Relaxed structures: P213 CoSi(110) on Cmcm La3TaO7(001)

3 cells of CoSi(110) on 2 of La3TaO7(001), with [1-11] along [010]; the film is strained by +4.2% and −0.7% in the plane and −1.0% along its normal. The learned potential PET-MAD placed the film on the substrate, for up to three pairs of terminations. DFT then relaxed up to 6 Å on each side of the interface, with the rest of the substrate held and the rest of the film rigid, and the same atoms of each slab alone.

The interface (48 Co, 30 La, 70 O, 48 Si and 10 Ta atoms), relaxed in r2SCAN+rVV10:
206
Lattice="-4.2081 6.2433 0 -9.2628 -6.2433 0 0 0 44.8" pbc="T T F"
O -8.528 2.657 6.92
O -1.793 2.657 6.92
O -7.96 -5.176 6.952
La -8.605 -3.038 7.003
O -8.208 -0.805 6.954
O -1.473 -0.805 6.954
La -9.952 0.588 6.994
La -3.217 0.588 6.994
O -5.433 1.067 6.952
La -6.077 3.206 7.003
O -6.591 -2.692 8.486
O -11.026 -1.144 8.483
O -4.291 -1.144 8.483
O -4.063 3.551 8.486
La -13.363 -0.158 8.688
La -6.628 -0.158 8.688
Ta -4.654 -3.089 8.752
Ta -2.127 3.154 8.752
O -9.451 -3.385 9.123
O -9.322 1.249 9.119
O -2.587 1.249 9.119
O -6.924 2.858 9.123
La -7.554 -3.319 10.735
O -4.929 -2.681 10.726
O -7.805 -0.982 10.689
La -10.088 -0.487 10.736
La -3.353 -0.487 10.736
O -12.157 0.623 10.694
O -5.421 0.623 10.694
La -5.027 2.925 10.735
O -2.401 3.562 10.726
O -5.278 5.261 10.689
O -9.432 -3.503 12.373
O -9.212 1.186 12.373
O -2.477 1.186 12.373
O -6.905 2.741 12.373
Ta -4.631 -3.122 12.64
La -6.736 0 12.64
La 0 0 12.64
Ta -2.104 3.122 12.64
O -6.566 -2.741 12.907
O -10.994 -1.186 12.907
O -4.259 -1.185 12.907
O -4.039 3.503 12.907
O -8.168 -5.273 14.577
La -8.424 -2.955 14.577
O -8.046 -0.651 14.577
O -1.31 -0.651 14.577
La -10.098 0.456 14.577
La -3.362 0.456 14.577
O -5.641 0.97 14.577
O -8.567 2.717 14.577
O -1.831 2.717 14.577
La -5.897 3.288 14.577
O -6.566 -2.741 16.248
O -10.994 -1.186 16.248
O -4.259 -1.185 16.248
O -4.039 3.503 16.248
Ta -4.631 -3.122 16.515
La -6.736 0 16.515
La 0 0 16.515
Ta -2.104 3.122 16.515
O -9.432 -3.503 16.781
O -9.212 1.186 16.781
O -2.477 1.186 16.781
O -6.905 2.741 16.781
La -7.574 -3.288 18.452
O -4.904 -2.717 18.452
O -7.83 -0.97 18.452
La -10.108 -0.456 18.452
La -3.373 -0.456 18.452
O -12.161 0.651 18.452
O -5.425 0.651 18.452
La -5.047 2.955 18.452
O -2.377 3.527 18.452
O -5.303 5.273 18.452
O -2.351 1.148 20.029
O -9.376 -3.488 20.125
O -6.933 2.737 20.137
O -9.248 1.184 20.178
La -9.305 -6.102 20.349
Ta -11.325 -3.115 20.401
Ta -4.673 -3.12 20.378
La -6.757 -0.015 20.4
O -4.291 -1.183 20.639
O -6.583 -2.712 20.674
O -11.027 -1.192 20.659
O -4.01 3.231 20.709
O -1.37 -0.69 22.194
La -3.368 0.559 22.187
O -10.97 -3.613 22.265
O -8.586 2.755 22.347
La -5.916 3.261 22.306
O -8.211 -5.326 22.411
O -7.989 -0.573 22.405
La -10.131 0.384 22.431
O -5.67 0.957 22.356
La -8.446 -2.906 22.478
O -10.449 -1.567 23.783
O -3.897 3.724 23.769
O -4.26 -1.045 23.902
O -6.524 -2.536 23.969
Ta -4.655 -2.833 24.14
La -0.272 -0.033 24.117
O -2.321 1.17 24.211
Ta -2.19 3.125 24.241
La -6.636 0.057 24.263
O -7.018 2.584 24.431
O -9.297 -3.867 24.611
O -9.402 1.312 24.638
Si -9.306 -3.902 26.264
Si -9.265 1.64 26.254
Si -4.533 2.154 26.273
Co -7.145 2.709 26.405
Si -3.832 -1.536 26.793
Co -2.341 2.751 26.839
Co -7.062 -3.546 26.891
Si -8.254 -1.62 26.9
Si -3.549 4.617 26.9
Co -10.476 -1.125 27.467
Co -5.986 -1.119 27.482
Co -5.75 5.106 27.451
Co -8.538 -5.696 27.556
Co -8.167 0.456 27.697
Co -3.722 0.544 27.65
Si -6.019 1.096 28.116
Si -1.523 1.035 28.184
Si -10.561 1.026 28.253
Co -9.022 2.903 28.263
Co -9.37 -3.267 28.384
Co -4.545 2.952 28.37
Si -6.766 3.553 28.747
Si -11.492 -2.608 28.92
Si -6.953 -2.627 28.907
Si -9.15 -1.051 29.269
Si -4.656 -1.035 29.256
Si -4.421 5.191 29.26
Si -8.533 -4.783 29.825
Co -11.48 -0.404 29.814
Co -6.937 -0.416 29.827
Co -2.475 -0.43 29.82
Si -8.205 1.466 29.831
Si -3.721 1.46 29.839
Co -5.906 2.046 30.444
Co -10.38 2.034 30.457
Co -1.421 2.039 30.48
Co -8.342 -2.654 30.736
Co -8.053 3.602 30.7
Co -3.575 3.6 30.751
Si -10.617 -2.051 31.349
Si -6.116 -2.056 31.34
Si -5.854 4.188 31.324
Co -9.193 -0.176 31.351
Co -4.697 -0.171 31.355
Co -4.421 6.072 31.354
Si -11.345 0.49 31.927
Si -6.855 0.49 31.927
Si -2.364 0.49 31.927
Si -9.299 -4.193 32.31
Si -9.017 2.05 32.31
Si -4.526 2.05 32.31
Co -7.093 -3.534 32.865
Si -8.361 -1.655 32.891
Si -3.871 -1.655 32.891
Co -6.811 2.709 32.865
Co -2.32 2.709 32.865
Si -3.589 4.588 32.891
Co -10.527 -1.079 33.508
Co -6.037 -1.079 33.508
Co -5.755 5.164 33.508
Co -12.68 0.485 33.752
Co -8.189 0.485 33.752
Co -3.699 0.485 33.752
Co -9.339 -3.315 34.392
Si -10.476 1.087 34.413
Si -5.986 1.087 34.413
Si -1.496 1.087 34.413
Co -9.057 2.928 34.392
Co -4.567 2.928 34.392
Si -11.485 -2.655 34.973
Si -6.995 -2.655 34.973
Si -6.712 3.588 34.973
Si -9.146 -1.06 35.325
Si -4.655 -1.06 35.325
Si -4.373 5.184 35.325
Co -11.434 -0.4 35.832
Co -6.944 -0.4 35.832
Co -2.454 -0.4 35.832
Si -8.511 -4.724 36.104
Si -8.229 1.519 36.104
Si -3.739 1.519 36.104
Co -10.419 2.025 36.589
Co -5.929 2.025 36.589
Co -1.439 2.025 36.589
Co -8.289 -2.556 36.763
Co -3.799 -2.556 36.763
Co -3.517 3.687 36.763
Si -10.555 -2.055 37.365
Si -6.064 -2.055 37.365
Co -9.204 -0.18 37.374
Co -4.713 -0.18 37.374
Si -5.782 4.188 37.365
Co -4.431 6.064 37.374
Si -11.411 0.378 37.951
Si -6.92 0.378 37.951
Si -2.43 0.378 37.951

The strained slab of P213 CoSi(110) alone (48 Co and 48 Si atoms), relaxed in r2SCAN+rVV10:
96
Lattice="-4.2081 6.2433 0 -9.2628 -6.2433 0 0 0 25.6" pbc="T T F"
Si -9.312 -4.037 6.918
Si -9.03 2.207 6.918
Si -4.539 2.207 6.918
Co -7.077 -3.533 7.499
Si -8.278 -1.618 7.479
Si -3.788 -1.618 7.479
Co -6.795 2.711 7.499
Co -2.305 2.711 7.499
Si -3.505 4.626 7.479
Co -10.471 -1.154 8.151
Co -5.981 -1.154 8.151
Co -5.699 5.089 8.151
Co -12.671 0.516 8.302
Co -8.181 0.516 8.302
Co -3.69 0.516 8.302
Si -10.472 1.024 8.852
Si -5.981 1.024 8.852
Si -1.491 1.024 8.852
Co -9.309 -3.308 9.043
Co -9.027 2.935 9.042
Co -4.537 2.935 9.043
Si -11.463 -2.641 9.558
Si -6.972 -2.641 9.558
Si -6.69 3.602 9.558
Si -9.122 -1.049 9.923
Si -4.631 -1.049 9.923
Si -4.349 5.195 9.923
Si -8.473 -4.799 10.505
Co -11.419 -0.425 10.505
Co -6.928 -0.424 10.505
Co -2.438 -0.424 10.505
Si -8.191 1.445 10.505
Si -3.701 1.445 10.505
Co -10.361 2.028 11.153
Co -5.87 2.028 11.153
Co -1.38 2.028 11.153
Co -8.311 -2.655 11.411
Co -8.029 3.588 11.411
Co -3.539 3.588 11.411
Si -10.588 -2.063 12.021
Si -6.097 -2.063 12.021
Co -9.164 -0.188 12.027
Co -4.674 -0.188 12.027
Si -5.815 4.18 12.021
Co -4.391 6.056 12.027
Si -11.316 0.48 12.61
Si -6.826 0.48 12.61
Si -2.335 0.48 12.61
Si -9.27 -4.204 12.992
Si -8.988 2.04 12.992
Si -4.497 2.04 12.992
Co -7.064 -3.544 13.547
Co -6.782 2.699 13.547
Co -2.291 2.699 13.547
Si -8.332 -1.666 13.574
Si -3.842 -1.666 13.574
Si -3.56 4.578 13.574
Co -10.498 -1.09 14.19
Co -6.008 -1.09 14.19
Co -5.726 5.153 14.19
Co -12.651 0.474 14.435
Co -8.16 0.474 14.435
Co -3.67 0.474 14.435
Co -9.31 -3.326 15.075
Si -10.447 1.076 15.095
Si -5.957 1.076 15.095
Si -1.467 1.076 15.095
Co -9.028 2.918 15.075
Co -4.538 2.918 15.075
Si -11.456 -2.665 15.656
Si -6.965 -2.665 15.656
Si -6.683 3.578 15.656
Si -9.117 -1.07 16.008
Si -4.626 -1.07 16.008
Si -4.344 5.173 16.008
Co -11.405 -0.41 16.515
Co -6.915 -0.41 16.515
Co -2.425 -0.41 16.515
Si -8.482 -4.735 16.787
Si -8.2 1.509 16.787
Si -3.71 1.509 16.787
Co -10.39 2.015 17.271
Co -5.9 2.015 17.271
Co -1.41 2.015 17.271
Co -8.26 -2.567 17.446
Co -7.978 3.677 17.446
Co -3.488 3.677 17.446
Si -10.526 -2.066 18.048
Si -6.036 -2.066 18.048
Si -5.753 4.178 18.048
Co -9.175 -0.19 18.056
Co -4.684 -0.19 18.056
Co -4.402 6.053 18.056
Si -11.382 0.367 18.633
Si -6.891 0.367 18.633
Si -2.401 0.367 18.633

The interface (48 Co, 30 La, 70 O, 48 Si and 10 Ta atoms), relaxed in r2SCAN+rVV10:
206
Lattice="-4.2081 6.2433 0 -9.2628 -6.2433 0 0 0 44.8" pbc="T T F"
O -9.532 -3.408 6.648
O -9.265 1.31 6.638
O -2.53 1.31 6.638
O -7.004 2.835 6.648
La -13.352 -0.172 6.94
La -6.617 -0.172 6.94
O -6.568 -2.549 7.066
O -11.167 -1.118 7.073
O -4.432 -1.118 7.073
Ta -8.837 3.112 7.05
Ta -2.101 3.112 7.05
O -4.041 3.694 7.066
O -8.174 -5.349 8.738
La -8.291 -3.019 8.662
O -7.965 -0.669 8.733
O -1.229 -0.669 8.733
La -10.086 0.312 8.661
La -3.351 0.312 8.661
O -5.647 0.894 8.738
La -5.764 3.225 8.662
O -8.587 2.718 8.858
O -1.851 2.718 8.858
O -6.55 -2.727 10.504
O -11.006 -1.199 10.498
O -4.271 -1.199 10.498
O -4.023 3.517 10.504
La -6.71 -0.038 10.749
La -4.183 6.205 10.749
Ta -8.818 3.091 10.802
Ta -2.082 3.091 10.802
O -9.42 -3.518 11.001
O -9.203 1.169 11.007
O -2.468 1.169 11.007
O -6.893 2.725 11.001
La -7.574 -3.288 12.689
O -4.904 -2.717 12.689
O -7.83 -0.97 12.689
La -10.108 -0.456 12.689
La -3.373 -0.456 12.689
O -12.161 0.651 12.689
O -5.425 0.651 12.689
La -5.047 2.955 12.689
O -2.377 3.527 12.689
O -5.303 5.273 12.689
O -9.432 -3.503 14.359
O -9.212 1.186 14.359
O -2.477 1.186 14.359
O -6.905 2.741 14.359
Ta -4.631 -3.122 14.626
La -6.736 0 14.626
La 0 0 14.626
Ta -2.104 3.122 14.626
O -6.566 -2.741 14.893
O -10.994 -1.186 14.893
O -4.259 -1.185 14.893
O -4.039 3.503 14.893
O -8.168 -5.273 16.563
La -8.424 -2.955 16.563
O -8.046 -0.651 16.563
O -1.31 -0.651 16.563
La -10.098 0.456 16.563
La -3.362 0.456 16.563
O -5.641 0.97 16.563
O -8.567 2.717 16.563
O -1.831 2.717 16.563
La -5.897 3.288 16.563
O -6.566 -2.741 18.234
O -10.994 -1.186 18.234
O -4.259 -1.185 18.234
O -4.039 3.503 18.234
Ta -4.631 -3.122 18.501
La -6.736 0 18.501
La 0 0 18.501
Ta -2.104 3.122 18.501
O -9.432 -3.503 18.767
O -9.212 1.186 18.767
O -2.477 1.186 18.767
O -6.905 2.741 18.767
La -7.559 -3.323 20.439
O -4.998 -2.698 20.428
O -11.614 -2.616 20.432
O -7.826 -0.992 20.421
La -10.092 -0.472 20.39
O -12.136 0.623 20.431
O -5.455 0.622 20.447
O -5.261 5.259 20.427
La -3.333 -0.542 20.453
La -4.981 2.931 20.469
O -2.825 1.363 21.903
O -9.306 1.254 22.039
O -6.979 3.059 21.987
O -9.447 -3.634 22.078
La -6.62 -0.085 22.281
Ta -4.685 -3.052 22.426
La -13.363 -0.13 22.396
Ta -2.107 3.107 22.377
O -4.442 -1.092 22.634
O -3.981 3.675 22.72
O -6.681 -2.625 22.752
O -10.714 -1.239 22.753
O -1.682 -0.731 23.701
O -5.598 1.168 23.919
O -7.894 -5.212 24.184
La -9.945 0.58 24.185
La -3.389 0.633 24.166
O -1.787 2.506 24.195
O -8.507 2.608 24.205
La -6.09 3.333 24.238
La -8.734 -3.202 24.282
O -8.517 -1.007 25.609
Si -12.105 -1.212 26.691
Si -7.288 -1.131 26.7
Si -3.045 -1.179 26.779
Co -9.912 -0.59 27.199
Co -5.228 -0.573 27.299
Si -11.052 1.322 27.288
Si -6.495 1.308 27.29
Si -2.005 1.311 27.285
Co -5.033 5.623 27.295
Co -8.999 -4.451 27.949
Co -8.712 1.772 27.931
Co -4.196 1.783 27.924
Co -11.197 -2.813 28.112
Co -6.698 -2.811 28.059
Co -6.405 3.415 28.104
Si -9.006 -2.275 28.64
Si -4.497 -2.3 28.657
Si -4.213 3.955 28.662
Co -12.015 -0.377 28.793
Co -7.566 -0.391 28.768
Co -3.056 -0.382 28.853
Si -9.707 0.275 29.319
Si -5.194 0.304 29.364
Si -0.705 0.283 29.351
Si -7.656 -4.366 29.723
Si -7.371 1.865 29.708
Si -2.866 1.872 29.717
Co -9.937 -3.745 30.298
Si -11.2 -1.869 30.29
Si -6.725 -1.864 30.28
Co -9.672 2.512 30.276
Co -5.164 2.499 30.287
Si -6.432 4.364 30.306
Co -8.888 -1.293 30.927
Co -4.399 -1.293 30.94
Co -4.105 4.95 30.932
Co -11.038 0.272 31.187
Co -6.563 0.266 31.185
Co -2.057 0.261 31.197
Si -9.106 -5.384 31.809
Co -7.687 -3.5 31.818
Si -8.834 0.86 31.801
Si -4.338 0.859 31.807
Co -7.409 2.734 31.81
Co -2.918 2.736 31.814
Si -9.842 -2.838 32.394
Si -5.351 -2.838 32.394
Si -5.069 3.405 32.394
Si -12.004 -1.279 32.776
Si -7.513 -1.279 32.776
Si -3.023 -1.279 32.776
Co -9.798 -0.619 33.331
Co -5.307 -0.619 33.331
Co -5.025 5.624 33.331
Si -11.066 1.26 33.358
Si -6.576 1.26 33.358
Si -2.085 1.26 33.358
Co -9.024 -4.408 33.974
Co -8.742 1.835 33.974
Co -4.252 1.835 33.974
Co -11.177 -2.844 34.219
Co -6.686 -2.844 34.219
Co -6.404 3.4 34.219
Si -8.973 -2.242 34.879
Si -4.483 -2.242 34.879
Co -12.044 -0.4 34.859
Co -7.554 -0.4 34.859
Co -3.063 -0.4 34.859
Si -4.201 4.001 34.879
Si -9.699 0.26 35.44
Si -5.209 0.26 35.44
Si -0.719 0.26 35.44
Si -7.642 -4.388 35.792
Si -7.36 1.855 35.792
Si -2.87 1.855 35.792
Co -9.931 -3.729 36.299
Co -9.649 2.515 36.299
Co -5.159 2.515 36.299
Si -11.216 -1.809 36.571
Si -6.726 -1.809 36.571
Si -6.444 4.434 36.571
Co -8.916 -1.303 37.055
Co -4.426 -1.304 37.055
Co -4.144 4.94 37.055
Co -10.994 0.359 37.23
Co -6.504 0.359 37.23
Co -2.014 0.359 37.23
Si -9.052 -5.384 37.832
Co -7.701 -3.508 37.841
Si -8.77 0.86 37.832
Si -4.279 0.86 37.832
Co -7.418 2.735 37.841
Co -2.928 2.735 37.841
Si -9.908 -2.951 38.417
Si -5.417 -2.951 38.417
Si -5.135 3.293 38.417
